Relaxed structures from a DFT study of Bi on Mo's site at the top of the slip by 1/2[11-1] on (112) in Mo (Im-3m)

They can include metastable forms and reference structures, such as a clean host or a free molecule. Learned potentials proposed many of the starting structures, and made any amorphous part.

A guest at one site (BiMo101), relaxed in r2SCAN with the slip held:
102
Lattice="0 -8.9119 0 8.1861 4.4559 0 0.6458 -2.228 22.0509" pbc="T T T"
Mo 0.911 -6.686 0.54
Mo 3.638 -6.684 0.54
Mo 0.91 -2.228 0.538
Mo 3.636 -2.228 0.539
Mo 6.368 -2.229 0.54
Mo 6.368 2.23 0.538
Mo 1.817 -4.456 1.821
Mo 4.549 -4.457 1.826
Mo 7.275 -4.457 1.821
Mo 1.82 0 1.826
Mo 4.55 0 1.82
Mo 7.276 0.001 1.822
Mo 2.731 -6.688 3.109
Mo 2.731 -2.225 3.108
Mo 5.456 -2.226 3.108
Mo 8.185 -2.229 3.106
Mo 5.457 2.226 3.11
Mo 8.183 2.231 3.105
Mo 0.91 -8.912 4.39
Mo 0.908 -4.456 4.387
Mo 3.634 -4.455 4.383
Mo 6.371 -4.456 4.405
Mo 3.64 0 4.392
Mo 6.366 0 4.393
Mo 1.817 -6.678 5.671
Mo 4.551 -6.682 5.683
Mo 1.817 -2.233 5.67
Mo 4.552 -2.231 5.684
Mo 7.274 -2.24 5.664
Mo 7.276 2.239 5.665
Mo 2.725 -4.456 6.93
Mo 5.412 -4.455 6.936
Mo 2.757 -0.001 6.919
Mo 8.183 0 6.931
Mo 8.171 -4.455 6.96
Mo 5.496 0 6.957
Mo 3.661 -6.691 8.245
Mo 0.891 -6.643 8.222
Mo 0.89 -2.269 8.22
Mo 3.661 -2.22 8.241
Mo 6.364 -2.249 8.243
Mo 6.362 2.249 8.242
Mo 1.805 -4.451 9.479
Mo 4.458 -4.455 9.524
Mo 7.051 -4.462 9.53
Mo 4.791 0.005 9.525
Bi 1.838 -8.916 9.598
Mo 7.344 0 9.554
Mo 1.519 -6.571 11.076
Mo 4.325 -6.64 11.059
Mo 1.511 -2.346 11.08
Mo 4.322 -2.268 11.057
Mo 7.017 -2.2 11.05
Mo 7.01 2.201 11.054
Mo 2.477 -4.456 12.338
Mo 5.205 -4.454 12.319
Mo 5.181 0 12.306
Mo 2.472 -8.91 12.368
Mo 7.909 -4.457 12.36
Mo 7.917 -0.002 12.363
Mo 0.645 -6.675 13.621
Mo 3.382 -6.678 13.625
Mo 6.098 -6.691 13.628
Mo 0.644 -2.235 13.622
Mo 3.38 -2.234 13.623
Mo 6.098 -2.223 13.626
Mo 1.56 -8.911 14.888
Mo 1.558 -4.457 14.894
Mo 4.288 -4.456 14.89
Mo 7.015 -4.454 14.881
Mo 4.279 -0.002 14.883
Mo 7.005 0 14.888
Mo 2.464 -6.685 16.175
Mo 5.196 -6.684 16.177
Mo 2.463 -2.227 16.175
Mo 5.194 -2.228 16.176
Mo 7.923 -2.23 16.176
Mo 7.923 2.23 16.175
Mo 0.645 -8.912 17.458
Mo 3.375 -8.911 17.458
Mo 0.645 -4.455 17.459
Mo 3.376 -4.456 17.461
Mo 6.106 -4.457 17.461
Mo 6.101 -0.001 17.457
Mo 1.555 -6.683 18.744
Mo 4.284 -6.683 18.742
Mo 7.013 -6.685 18.746
Mo 1.555 -2.227 18.743
Mo 4.284 -2.229 18.743
Mo 7.012 -2.228 18.744
Mo 2.464 -8.911 20.027
Mo 2.466 -4.455 20.027
Mo 5.195 -4.458 20.026
Mo 7.923 -4.456 20.025
Mo 5.193 0.001 20.025
Mo 7.92 -0.001 20.026
Mo 0.646 -6.684 21.307
Mo 3.376 -6.684 21.308
Mo 6.101 -6.683 21.307
Mo 0.647 -2.228 21.31
Mo 3.375 -2.228 21.307
Mo 6.102 -2.229 21.309

A guest at one site (BiMo101), relaxed in r2SCAN with the slip held:
102
Lattice="0 -8.9119 0 8.1861 4.4559 0 0.6458 -2.228 22.0509" pbc="T T T"
Mo 0.91 -6.685 0.539
Mo 3.641 -6.684 0.532
Mo 0.907 -2.227 0.535
Mo 3.641 -2.228 0.54
Mo 6.364 -2.228 0.535
Mo 6.367 2.229 0.536
Mo 1.822 -4.458 1.821
Mo 4.543 -4.457 1.819
Mo 7.277 -4.454 1.819
Mo 1.822 0.002 1.823
Mo 4.545 0.002 1.82
Mo 7.278 -0.001 1.818
Mo 2.724 -6.685 3.11
Mo 2.727 -2.229 3.102
Mo 5.467 -2.227 3.118
Mo 8.181 -2.228 3.096
Mo 5.458 2.228 3.11
Mo 8.187 2.228 3.104
Mo 0.91 -8.921 4.384
Mo 6.361 -4.45 4.382
Mo 0.91 -4.447 4.384
Mo 3.644 -4.449 4.383
Mo 3.645 -0.008 4.385
Mo 6.361 -0.004 4.381
Mo 1.835 -6.684 5.628
Mo 4.561 -6.684 5.675
Mo 1.827 -2.228 5.668
Mo 4.522 -2.227 5.673
Mo 7.274 -2.229 5.684
Mo 7.269 2.228 5.668
Mo 5.458 -4.456 6.937
Mo 8.169 -4.511 6.922
Mo 5.46 0 6.938
Mo 8.167 0.054 6.92
Mo 2.745 -4.462 6.958
Mo 2.745 0.006 6.956
Mo 3.75 -6.683 8.245
Mo 3.648 -2.228 8.217
Mo 6.245 -2.228 8.24
Mo 0.924 -2.227 8.25
Mo 6.379 2.228 8.251
Bi 0.883 -6.686 8.37
Mo 7.217 -4.486 9.535
Mo 7.224 0.026 9.537
Mo 4.55 -4.458 9.554
Mo 1.864 -4.323 9.574
Mo 1.884 -0.127 9.582
Mo 4.549 0.001 9.553
Mo 4.237 -2.226 11.016
Mo 7.028 2.23 11.048
Mo 1.657 -6.676 11.09
Mo 4.315 -6.687 11.083
Mo 1.519 -2.231 11.102
Mo 6.947 -2.234 11.067
Mo 2.465 -8.899 12.338
Mo 2.468 -4.468 12.338
Mo 5.19 -4.462 12.333
Mo 7.923 -4.443 12.334
Mo 5.198 0.006 12.334
Mo 7.917 -0.013 12.335
Mo 0.651 -6.684 13.604
Mo 3.386 -6.686 13.631
Mo 6.112 -6.683 13.626
Mo 0.64 -2.228 13.637
Mo 3.366 -2.227 13.616
Mo 6.091 -2.228 13.594
Mo 1.555 -8.908 14.892
Mo 1.553 -4.459 14.891
Mo 4.286 -4.456 14.891
Mo 7.012 -4.45 14.885
Mo 4.285 0 14.89
Mo 7.012 -0.008 14.887
Mo 2.462 -6.683 16.169
Mo 5.199 -6.685 16.175
Mo 2.466 -2.227 16.171
Mo 5.193 -2.229 16.17
Mo 7.919 -2.228 16.164
Mo 7.923 2.228 16.173
Mo 0.644 -8.911 17.456
Mo 3.376 -8.914 17.458
Mo 0.645 -4.455 17.457
Mo 3.375 -4.456 17.456
Mo 6.103 -4.455 17.457
Mo 6.104 -0.001 17.456
Mo 1.556 -6.683 18.739
Mo 4.284 -6.684 18.739
Mo 7.011 -6.684 18.742
Mo 1.555 -2.229 18.738
Mo 4.285 -2.228 18.739
Mo 7.013 -2.227 18.741
Mo 2.464 -8.912 20.022
Mo 2.466 -4.456 20.024
Mo 5.193 -4.456 20.022
Mo 7.925 -4.456 20.023
Mo 5.191 0 20.024
Mo 7.922 0 20.022
Mo 0.646 -6.685 21.306
Mo 3.373 -6.684 21.303
Mo 6.106 -6.683 21.303
Mo 0.646 -2.227 21.306
Mo 3.372 -2.229 21.303
Mo 6.105 -2.229 21.302

A guest at one site (BiMo101), relaxed in r2SCAN with the slip held:
102
Lattice="0 -8.9119 0 8.1861 4.4559 0 0.6458 -2.228 22.0509" pbc="T T T"
Mo 0.911 -6.685 0.532
Mo 3.642 -6.685 0.535
Mo 0.909 -2.226 0.531
Mo 3.641 -2.227 0.534
Mo 6.363 -2.227 0.532
Mo 6.364 2.227 0.533
Mo 1.818 -4.455 1.82
Mo 4.549 -4.457 1.818
Mo 7.285 -4.456 1.828
Mo 1.814 0.001 1.804
Mo 4.545 -0.001 1.82
Mo 7.277 0 1.824
Mo 2.729 -6.673 3.094
Mo 2.729 -2.24 3.094
Mo 5.467 -2.237 3.1
Mo 8.176 -2.234 3.094
Mo 5.466 2.236 3.099
Mo 8.177 2.236 3.093
Mo 3.662 0 4.307
Mo 0.896 -8.914 4.393
Mo 0.902 -4.456 4.39
Mo 3.649 -4.456 4.388
Mo 6.339 -4.456 4.396
Mo 6.382 0.001 4.391
Mo 1.798 -6.61 5.639
Mo 1.799 -2.3 5.639
Mo 4.566 -6.68 5.693
Mo 4.565 -2.232 5.689
Mo 7.28 -2.223 5.678
Mo 7.279 2.221 5.678
Mo 8.089 -4.456 6.945
Mo 2.732 -4.455 6.969
Mo 5.457 -4.455 6.958
Bi 2.73 -0.002 6.989
Mo 5.548 -0.001 6.975
Mo 8.188 0 6.967
Mo 0.893 -6.673 8.255
Mo 3.66 -6.602 8.307
Mo 3.663 -2.311 8.313
Mo 0.882 -2.238 8.257
Mo 6.365 -2.227 8.267
Mo 6.366 2.227 8.269
Mo 4.586 -4.458 9.545
Mo 7.264 -4.449 9.548
Mo 1.757 -8.916 9.627
Mo 1.799 -4.456 9.56
Mo 4.554 0.001 9.572
Mo 7.326 -0.001 9.558
Mo 1.558 -6.67 11.062
Mo 4.288 -6.686 11.063
Mo 1.567 -2.245 11.062
Mo 4.279 -2.228 11.064
Mo 7.006 -2.236 11.053
Mo 7.006 2.242 11.051
Mo 2.463 -8.911 12.343
Mo 2.462 -4.458 12.343
Mo 5.187 -4.456 12.333
Mo 7.927 -4.457 12.319
Mo 5.201 0.003 12.311
Mo 7.922 0 12.327
Mo 0.641 -6.686 13.616
Mo 3.378 -6.687 13.617
Mo 6.106 -6.684 13.616
Mo 0.642 -2.227 13.615
Mo 3.377 -2.223 13.617
Mo 6.103 -2.229 13.614
Mo 1.554 -8.912 14.885
Mo 1.557 -4.455 14.884
Mo 4.287 -4.456 14.889
Mo 7.011 -4.457 14.884
Mo 4.285 0 14.889
Mo 7.011 0 14.881
Mo 2.464 -6.683 16.168
Mo 5.194 -6.684 16.166
Mo 2.462 -2.229 16.168
Mo 5.194 -2.228 16.168
Mo 7.923 -2.228 16.167
Mo 7.924 2.227 16.169
Mo 0.646 -8.911 17.454
Mo 3.375 -8.909 17.451
Mo 0.643 -4.457 17.452
Mo 3.374 -4.457 17.452
Mo 6.105 -4.457 17.453
Mo 6.105 -0.001 17.452
Mo 1.555 -6.685 18.737
Mo 4.286 -6.684 18.737
Mo 7.012 -6.684 18.736
Mo 1.558 -2.227 18.737
Mo 4.284 -2.229 18.733
Mo 7.01 -2.228 18.74
Mo 2.465 -8.913 20.021
Mo 2.464 -4.455 20.018
Mo 5.192 -4.457 20.018
Mo 7.924 -4.457 20.018
Mo 5.191 0.001 20.017
Mo 7.925 0.001 20.017
Mo 0.645 -6.683 21.301
Mo 3.373 -6.683 21.301
Mo 6.105 -6.684 21.304
Mo 0.642 -2.228 21.301
Mo 3.375 -2.229 21.306
Mo 6.106 -2.228 21.294

A guest at one site (BiMo101), relaxed in r2SCAN with the slip held:
102
Lattice="0 -8.9119 0 8.1861 4.4559 0 0.6458 -2.228 22.0509" pbc="T T T"
Bi 0.91 -6.683 0.543
Mo 3.729 -6.684 0.549
Mo 0.909 -2.228 0.544
Mo 3.641 -2.229 0.54
Mo 6.277 -2.228 0.54
Mo 6.363 2.229 0.55
Mo 4.545 -4.453 1.85
Mo 7.258 -4.459 1.842
Mo 4.543 -0.002 1.848
Mo 7.258 0.004 1.843
Mo 1.841 -4.38 1.878
Mo 1.841 -0.078 1.879
Mo 2.736 -6.683 3.142
Mo 2.738 -2.227 3.135
Mo 5.441 -2.228 3.139
Mo 5.486 2.228 3.129
Mo 8.176 2.228 3.14
Mo 8.166 -2.229 3.212
Mo 0.909 -8.924 4.433
Mo 3.646 -4.463 4.431
Mo 6.358 -4.464 4.428
Mo 0.911 -4.443 4.433
Mo 3.647 0.007 4.431
Mo 6.359 0.008 4.426
Mo 1.824 -6.685 5.721
Mo 4.54 -6.684 5.698
Mo 1.823 -2.228 5.705
Mo 4.548 -2.228 5.703
Mo 7.275 -2.227 5.709
Mo 7.277 2.227 5.708
Mo 2.728 -4.458 6.979
Mo 5.461 -4.454 6.978
Mo 8.184 -4.455 6.977
Mo 2.728 0.001 6.981
Mo 5.46 -0.001 6.979
Mo 8.184 -0.001 6.976
Mo 0.907 -6.684 8.259
Mo 3.645 -6.683 8.264
Mo 0.909 -2.228 8.266
Mo 3.638 -2.229 8.266
Mo 6.365 -2.228 8.273
Mo 6.364 2.228 8.258
Mo 1.821 -8.908 9.537
Mo 1.817 -4.456 9.541
Mo 4.546 -4.458 9.54
Mo 7.276 -4.457 9.545
Mo 4.549 -0.001 9.545
Mo 7.278 0 9.543
Mo 1.554 -6.682 11.039
Mo 4.278 -6.682 11.041
Mo 1.559 -2.227 11.037
Mo 4.289 -2.231 11.04
Mo 7.009 -2.227 11.042
Mo 7.016 2.225 11.038
Mo 2.464 -8.914 12.308
Mo 2.464 -4.454 12.316
Mo 5.193 -4.456 12.313
Mo 7.925 -4.457 12.314
Mo 5.191 0 12.319
Mo 7.925 0.002 12.314
Mo 0.645 -6.685 13.6
Mo 3.373 -6.683 13.597
Mo 6.104 -6.683 13.596
Mo 0.645 -2.227 13.599
Mo 3.374 -2.229 13.597
Mo 6.106 -2.228 13.598
Mo 1.557 -8.912 14.868
Mo 1.554 -4.455 14.866
Mo 4.288 -4.456 14.869
Mo 7.01 -4.457 14.868
Mo 4.285 0 14.859
Mo 7.01 0 14.867
Mo 7.924 -2.23 16.15
Mo 7.923 2.231 16.148
Mo 2.468 -6.685 16.152
Mo 5.189 -6.684 16.151
Mo 2.468 -2.228 16.151
Mo 5.19 -2.228 16.151
Mo 0.641 -8.912 17.423
Mo 3.373 -8.913 17.435
Mo 0.643 -4.455 17.44
Mo 3.374 -4.456 17.437
Mo 6.11 -4.456 17.447
Mo 6.105 0 17.443
Mo 1.556 -6.672 18.712
Mo 4.293 -6.676 18.718
Mo 7.004 -6.675 18.715
Mo 1.554 -2.24 18.713
Mo 4.293 -2.236 18.719
Mo 7.005 -2.236 18.714
Mo 2.486 -8.912 19.926
Mo 2.476 -4.455 20.005
Mo 5.167 -4.456 20.016
Mo 7.912 -4.456 20.003
Mo 5.209 0 20.004
Mo 7.912 -0.001 20.01
Mo 3.394 -6.681 21.301
Mo 6.106 -6.688 21.294
Mo 0.624 -6.606 21.26
Mo 0.624 -2.304 21.262
Mo 3.393 -2.231 21.299
Mo 6.106 -2.226 21.295

A guest at one site (BiMo101), relaxed in r2SCAN with the slip held:
102
Lattice="0 -8.9119 0 8.1861 4.4559 0 0.6458 -2.228 22.0509" pbc="T T T"
Mo 0.932 -6.763 0.594
Mo 3.635 -6.687 0.561
Mo 0.932 -2.151 0.592
Mo 3.635 -2.224 0.563
Mo 6.347 -2.23 0.555
Mo 6.348 2.231 0.556
Mo 4.577 -4.456 1.839
Mo 1.828 0.001 1.847
Mo 1.829 -4.456 1.852
Mo 7.266 -4.456 1.852
Mo 4.532 0.001 1.853
Mo 7.255 -0.001 1.926
Mo 2.737 -6.675 3.143
Mo 2.737 -2.237 3.143
Mo 5.449 -2.237 3.141
Mo 8.185 -2.24 3.146
Mo 5.449 2.236 3.139
Mo 8.186 2.241 3.145
Mo 0.913 -8.913 4.417
Mo 0.914 -4.456 4.436
Mo 3.631 -4.455 4.411
Mo 6.366 -4.457 4.421
Mo 3.637 -0.001 4.417
Mo 6.368 0.002 4.423
Mo 1.819 -6.682 5.707
Mo 4.55 -6.685 5.707
Mo 1.819 -2.23 5.709
Mo 4.551 -2.227 5.707
Mo 7.274 -2.228 5.706
Mo 7.274 2.227 5.705
Mo 2.733 -4.457 6.974
Mo 5.454 -4.456 6.971
Mo 8.187 -4.456 6.975
Mo 2.731 0.001 6.976
Mo 5.456 0.001 6.982
Mo 8.183 0 6.973
Mo 0.908 -6.682 8.259
Mo 3.637 -6.682 8.264
Mo 0.912 -2.23 8.259
Mo 3.638 -2.231 8.264
Mo 6.367 -2.229 8.266
Mo 6.368 2.231 8.264
Mo 1.82 -8.914 9.532
Mo 1.813 -4.455 9.536
Mo 4.547 -4.457 9.538
Mo 7.276 -4.458 9.533
Mo 4.552 0.001 9.534
Mo 7.279 0.004 9.541
Mo 1.553 -6.688 11.029
Mo 4.28 -6.685 11.036
Mo 1.555 -2.225 11.037
Mo 4.285 -2.227 11.032
Mo 7.019 -2.229 11.034
Mo 7.012 2.23 11.038
Mo 2.464 -8.915 12.306
Mo 2.465 -4.455 12.305
Mo 5.194 -4.453 12.307
Mo 7.92 -4.454 12.311
Mo 5.195 -0.002 12.307
Mo 7.924 -0.002 12.311
Mo 0.649 -6.684 13.597
Mo 3.376 -6.684 13.588
Mo 6.101 -6.684 13.595
Mo 0.644 -2.228 13.595
Mo 3.377 -2.228 13.6
Mo 6.099 -2.227 13.596
Mo 1.558 -8.911 14.865
Mo 1.558 -4.456 14.864
Mo 4.281 -4.457 14.863
Mo 7.013 -4.454 14.862
Mo 4.282 0.001 14.863
Mo 7.013 -0.002 14.863
Mo 2.464 -6.685 16.148
Mo 2.466 -2.227 16.149
Mo 7.918 -2.228 16.135
Mo 5.194 -6.683 16.153
Mo 5.201 -2.229 16.16
Mo 7.919 2.229 16.153
Mo 0.645 -8.925 17.425
Mo 3.383 -8.92 17.431
Mo 0.647 -4.444 17.424
Mo 3.383 -4.447 17.429
Mo 6.094 -4.447 17.427
Mo 6.095 -0.009 17.427
Mo 1.577 -6.683 18.644
Mo 4.3 -6.685 18.718
Mo 7.004 -6.685 18.723
Mo 1.566 -2.227 18.718
Mo 4.255 -2.228 18.731
Mo 7.003 -2.228 18.718
Mo 2.484 -8.914 20.015
Mo 2.485 -4.454 20.015
Mo 5.197 -4.46 20.008
Mo 7.9 -4.533 19.978
Mo 5.197 0.003 20.01
Mo 7.9 0.079 19.977
Bi 0.646 -6.684 21.311
Mo 3.465 -6.684 21.314
Mo 6.098 -6.683 21.316
Mo 0.646 -2.228 21.311
Mo 3.379 -2.229 21.305
Mo 6.013 -2.228 21.307
